Relaxed structures: Si/Si0.59375Ge0.40625 on Si0.25Ge0.75(001)

Each layer is strained to the substrate's lattice, and an alloy is one quasirandom cell.

A superlattice of the two layers (Ge18Si78), relaxed in r2SCAN:
96
Lattice="7.9139 0 0 0 7.9139 0 0 0 32.2696" pbc="T T T"
Si 0.002 0 0.642
Si 0.001 3.959 0.649
Si 3.955 0.02 0.675
Si 3.955 3.939 0.673
Si 1.972 -0.001 1.987
Si 5.942 0.005 1.982
Si 1.973 3.959 1.988
Si 5.94 3.953 1.984
Si 1.972 1.979 3.314
Si 5.941 1.979 3.316
Si 1.976 5.936 3.315
Si 5.937 5.936 3.307
Si 0 1.979 4.647
Si 3.956 1.979 4.636
Si 3.958 5.936 4.636
Si 7.912 5.936 4.64
Si 3.957 0 5.965
Si 3.957 3.957 5.965
Si 7.913 3.959 5.969
Si 7.913 7.913 5.969
Si 1.979 -0.001 7.293
Si 5.935 0 7.294
Si 1.978 3.958 7.294
Si 5.935 3.958 7.295
Si 1.978 1.978 8.62
Si 5.935 1.978 8.621
Si 1.978 5.936 8.622
Si 5.935 5.936 8.622
Si -0.001 1.977 9.949
Si 3.957 1.979 9.947
Si 3.957 5.936 9.948
Si 0 5.937 9.951
Si 0 0.001 11.283
Si 3.957 0 11.273
Si 0 3.956 11.275
Si 3.957 3.957 11.273
Si 1.984 0.002 12.606
Si 5.93 0 12.607
Si 1.979 3.955 12.6
Si 5.934 3.957 12.6
Si 1.984 1.981 13.934
Si 5.93 1.982 13.931
Si 1.982 5.933 13.927
Si 5.932 5.932 13.932
Si 7.911 1.978 15.24
Si 0.003 5.936 15.241
Si 3.96 2 15.27
Si 3.954 5.912 15.261
Ge 0 0.001 16.619
Ge 0.002 3.956 16.612
Si 3.955 3.96 16.613
Ge 3.957 7.909 16.63
Si 1.974 0.003 18.001
Si 2.005 3.954 17.97
Si 5.91 3.979 17.959
Si 5.94 7.893 18
Si 1.983 1.986 19.316
Ge 5.929 1.993 19.338
Si 1.963 5.927 19.293
Si 5.951 5.921 19.315
Si 0.013 5.899 20.638
Si 0.036 2.011 20.669
Si 3.919 1.983 20.689
Ge 3.944 5.93 20.675
Si 3.941 0.027 22.016
Si 3.919 3.929 22.037
Si 0.041 3.964 22.014
Ge 0.017 7.904 21.992
Ge 5.94 3.951 23.349
Ge 2.007 0 23.432
Ge 5.909 0.004 23.378
Si 1.977 3.956 23.403
Si 1.959 2.012 24.774
Ge 5.959 1.988 24.796
Si 2.012 5.9 24.767
Ge 5.899 5.924 24.787
Si 0.034 1.985 26.14
Ge 0.035 5.93 26.132
Ge 3.925 2.015 26.171
Si 3.92 5.899 26.164
Ge 0.02 0.027 27.532
Ge 0.014 3.931 27.543
Ge 3.937 7.882 27.54
Si 3.944 3.987 27.558
Si 1.975 0.003 28.936
Si 1.999 3.956 28.92
Si 5.916 3.98 28.877
Si 5.939 7.893 28.883
Ge 5.924 1.98 30.239
Si 1.952 5.934 30.236
Si 5.963 5.936 30.216
Si 1.987 1.982 30.258
Si 0.02 1.983 31.592
Si 3.934 1.978 31.613
Ge 3.961 5.938 31.58
Si 7.911 5.932 31.58
